Relaxed structures from a DFT study of gaseous AlI; name: aluminium monoiodide

They can include metastable forms and fragments. An ion may have rearranged or come apart. Learned potentials proposed many of the starting structures.

The neutral form of AlI (1 Al and 1 I atoms, singlet), relaxed in ωB97X-D3(BJ):
2
pbc="F F F"
Al 1.035 -0.334 -0.625
I -1.035 0.334 0.625

The cation of AlI (1 Al and 1 I atoms, charge +1, doublet), relaxed in ωB97X-D3(BJ):
2
pbc="F F F"
Al 0.983 -0.329 -0.58
I -0.983 0.329 0.58

The anion of AlI (1 Al and 1 I atoms, charge -1, doublet), relaxed in ωB97X-D3(BJ):
2
pbc="F F F"
Al 1.112 -0.373 -0.656
I -1.112 0.373 0.656
